Relaxed point defects in TiHf7O16 (P2)

Each is one defect in a periodic cell, named by the atoms that it adds and removes. Nearby atoms may have rearranged, and its site needn't be the most stable one. Unless it was free, the lattice is the bulk crystal's, which may come from another functional.

One Hf vacancy (Hf27O64Ti4), relaxed in r2SCAN:
95
Lattice="-9.7323 -5.7039 0.0448 19.4647 0 -0.0897 9.6839 11.4078 10.3086" pbc="T T T"
Hf 7.354 -1.819 -0.018
Hf 4.86 -4.587 0.054
Hf -2.409 -1.746 0.058
O 12.651 -1.424 0.19
O 1.282 -3.611 0.785
O 10.859 -3.598 0.786
O 1.065 -0.627 0.84
O -3.454 -3.456 0.92
O 6.218 -3.407 0.927
O 6.031 -0.595 0.912
O 15.768 -0.519 0.889
O 13.348 -2.128 1.301
O 18.358 0.626 1.514
O 3.513 -2.255 1.619
O 8.815 0.611 1.555
O -1.311 -2.238 1.739
O 8.398 -2.211 1.72
O 3.765 0.65 1.654
O 13.508 0.644 1.69
Hf 2.317 1.869 2.426
Hf 14.652 -0.987 2.547
Hf 17.081 1.811 2.547
Hf 12.114 1.862 2.525
Hf 4.861 -1.017 2.55
Hf -0.011 -0.916 2.57
Hf 7.366 1.811 2.568
Hf 9.59 -0.946 2.718
O 20.866 3.584 3.2
O 11.079 3.529 3.347
O 15.702 0.602 3.442
O 6.25 3.425 3.446
O 15.923 3.441 3.433
O 5.971 0.611 3.49
O 1.05 0.715 3.495
O 10.761 0.655 3.457
O 3.532 2.291 4.131
O 13.48 -0.601 4.196
O 13.237 2.268 4.19
O -1.11 -0.55 4.3
O 3.743 -0.594 4.25
O 8.533 -0.566 4.274
O 8.483 2.2 4.306
O 18.208 2.232 4.262
Hf 14.514 1.023 5.139
Hf 2.397 3.874 5.105
Hf 12.108 3.908 5.097
Ti -0.038 1.006 5.178
Hf 4.794 1.035 5.156
Ti 9.766 1.066 5.172
Hf 7.333 3.866 5.185
Hf 16.951 3.873 5.161
O 1.245 2.201 5.925
O 10.994 2.18 5.869
O 20.49 5.11 5.876
O 15.903 2.234 6.018
O 5.949 5.078 6.035
O 10.783 5.161 5.982
O 6.18 2.219 6.059
O 15.626 5.073 6.083
O 13.258 3.41 6.716
O 23.169 6.245 6.743
O 8.656 6.407 6.736
O 18.394 6.408 6.701
O 3.501 3.39 6.786
O 18.074 3.505 6.831
O 13.415 6.241 6.846
O 8.313 3.505 6.936
Hf 19.424 4.78 7.644
Hf 12.069 7.529 7.65
Hf 4.831 4.663 7.725
Hf 7.285 7.527 7.719
Hf 16.989 7.489 7.735
Hf 14.507 4.581 7.763
Hf 9.744 4.721 7.752
Hf 21.846 7.604 7.774
O 20.744 9.148 8.298
O 11.032 9.198 8.503
O 6.031 6.227 8.639
O 15.558 6.272 8.639
O 20.496 6.327 8.642
O 15.892 9.102 8.63
O 25.688 9.147 8.566
O 10.739 6.391 8.697
O 23.204 7.897 9.133
O 18.28 5.144 9.317
O 3.751 5.059 9.446
O 13.178 7.913 9.351
O 18.126 7.899 9.442
O 8.72 5.139 9.545
O 8.445 7.969 9.451
O 23.253 10.662 9.653
Ti 19.426 6.73 10.236
Ti 9.612 6.837 10.188
Hf 12.085 9.583 10.235
Hf 4.854 6.753 10.313
